Relaxed structures: Si0.71875Ge0.28125/Si0.34375Ge0.65625 on Si0.59375Ge0.40625(001)

Each layer is strained to the substrate's lattice, and an alloy is one quasirandom cell.

Bulk Si0.71875Ge0.28125, strained in its (001) plane (9 Ge and 23 Si atoms), relaxed in r2SCAN+rVV10:
32
Lattice="7.8079 0 0 0 7.8079 0 0 0 10.9262" pbc="T T T"
Ge 3.896 0.003 0.694
Si 0.014 3.924 0.712
Si 3.888 3.901 0.692
Si 0.007 7.787 0.715
Si 5.853 3.884 2.021
Si 5.876 0.02 2.054
Si 1.954 3.907 2.054
Si 1.931 7.804 2.086
Si 1.948 1.967 3.405
Si 5.86 1.96 3.402
Si 1.951 5.84 3.411
Ge 5.856 5.848 3.409
Si 3.9 1.977 4.744
Si 0.004 1.981 4.75
Si 0.028 5.827 4.771
Si 3.876 5.831 4.765
Ge 0.039 0.004 6.122
Ge 3.865 0 6.115
Si 3.917 3.904 6.114
Si 7.796 3.901 6.121
Ge 1.953 3.904 7.506
Si 5.856 3.909 7.458
Ge 5.852 7.804 7.506
Si 1.957 0 7.555
Si 1.973 1.94 8.882
Ge 5.833 1.99 8.881
Ge 5.859 5.817 8.904
Si 1.949 5.868 8.905
Ge 0.031 1.955 10.274
Si 3.874 1.98 10.253
Si 3.879 5.828 10.259
Si 0.025 5.851 10.28

Bulk Si0.34375Ge0.65625, strained in its (001) plane (21 Ge and 11 Si atoms), relaxed in r2SCAN+rVV10:
32
Lattice="7.8079 0 0 0 7.8079 0 0 0 11.2034" pbc="T T T"
Ge 3.935 3.918 0.723
Ge 7.777 3.922 0.717
Ge 0.004 7.791 0.694
Ge 3.9 7.795 0.699
Ge 1.949 3.93 2.135
Si 5.86 3.931 2.134
Ge 1.945 7.78 2.131
Ge 5.863 7.781 2.129
Ge 1.922 1.944 3.549
Ge 5.887 1.98 3.526
Si 5.861 5.831 3.504
Si 1.948 5.861 3.527
Ge 3.909 1.929 4.942
Ge 3.909 5.878 4.884
Ge 7.804 5.852 4.907
Si 7.803 1.954 4.963
Si 7.781 0.008 6.296
Si 0.023 3.895 6.301
Ge 3.878 3.92 6.324
Si 3.932 7.791 6.316
Si 1.921 3.931 7.689
Ge 5.887 3.93 7.691
Ge 1.948 7.781 7.668
Si 5.861 7.78 7.667
Ge 5.859 1.92 9.063
Ge 1.948 1.979 9.068
Si 1.943 5.832 9.062
Si 5.863 5.883 9.058
Ge 3.907 5.851 10.439
Ge 7.804 5.856 10.445
Ge 3.907 1.958 10.498
Ge 7.804 1.953 10.504

A superlattice of the two layers (44 Ge and 52 Si atoms), relaxed in r2SCAN:
96
Lattice="7.8079 0 0 0 7.8079 0 0 0 33.1944" pbc="T T T"
Si 7.807 0.023 0.706
Si 3.905 3.906 0.728
Si 7.806 3.88 0.703
Ge 3.905 7.804 0.732
Si 1.945 3.902 2.047
Si 5.862 3.878 2.047
Si 1.921 0.001 2.086
Si 5.887 0.025 2.073
Si 1.947 1.968 3.41
Si 5.861 1.958 3.425
Si 1.939 5.839 3.406
Ge 5.869 5.85 3.422
Si 0.008 1.981 4.763
Si 3.897 1.977 4.754
Si 0.032 5.827 4.787
Si 3.872 5.831 4.758
Ge 0.042 0.004 6.134
Si 3.915 3.908 6.117
Si 7.798 3.9 6.133
Ge 3.863 7.804 6.119
Ge 1.954 3.905 7.516
Si 5.855 3.91 7.464
Ge 5.851 7.802 7.515
Si 1.959 7.806 7.566
Si 1.975 1.94 8.89
Ge 5.833 1.992 8.89
Ge 5.859 5.816 8.915
Si 1.95 5.868 8.915
Ge 0.033 1.957 10.285
Si 3.873 1.982 10.261
Si 3.877 5.827 10.269
Si 0.028 5.85 10.292
Ge 3.895 0.005 11.624
Si 3.884 3.901 11.628
Si 0.009 7.787 11.649
Si 0.019 3.925 11.654
Si 5.85 3.883 12.95
Si 5.875 0.021 12.98
Si 1.957 3.907 13.003
Si 1.933 7.805 13.02
Si 5.859 1.96 14.325
Ge 5.85 5.849 14.331
Si 1.949 1.96 14.35
Si 1.957 5.848 14.355
Si 3.911 1.958 15.676
Si 7.801 1.967 15.678
Si 0.017 5.843 15.688
Si 3.887 5.852 15.708
Ge 7.806 -0.001 17.038
Ge 3.906 0.009 17.066
Ge 3.927 3.898 17.092
Ge 7.786 3.906 17.088
Ge 1.949 3.915 18.52
Si 5.86 3.922 18.502
Ge 1.939 7.795 18.492
Ge 5.869 7.79 18.499
Ge 1.919 1.939 19.938
Ge 5.89 1.981 19.906
Si 5.862 5.83 19.866
Si 1.947 5.867 19.886
Ge 3.908 5.881 21.249
Ge 3.912 1.927 21.323
Si 7.802 1.954 21.347
Ge 7.805 5.853 21.275
Si 7.779 0.005 22.674
Si 0.024 3.898 22.679
Ge 3.878 3.923 22.699
Si 3.933 7.788 22.692
Ge 1.949 7.78 24.046
Si 5.86 7.777 24.046
Si 1.921 3.933 24.069
Ge 5.886 3.932 24.071
Ge 5.858 1.918 25.444
Ge 1.948 1.979 25.45
Si 1.943 5.833 25.444
Si 5.863 5.885 25.439
Ge 3.907 5.851 26.822
Ge 7.803 5.86 26.826
Ge 7.804 1.949 26.89
Ge 3.907 1.957 26.885
Ge 3.938 3.921 28.313
Ge 7.773 3.925 28.296
Ge 0.006 7.787 28.295
Ge 3.897 7.791 28.29
Ge 1.942 3.937 29.713
Si 5.866 3.934 29.726
Ge 1.95 7.774 29.738
Ge 5.857 7.777 29.725
Ge 1.921 1.959 31.131
Ge 5.886 1.98 31.114
Si 1.947 5.847 31.134
Si 5.86 5.83 31.108
Ge 3.904 1.982 32.526
Si 7.806 1.954 32.545
Ge 3.91 5.824 32.497
Ge 7.801 5.852 32.518
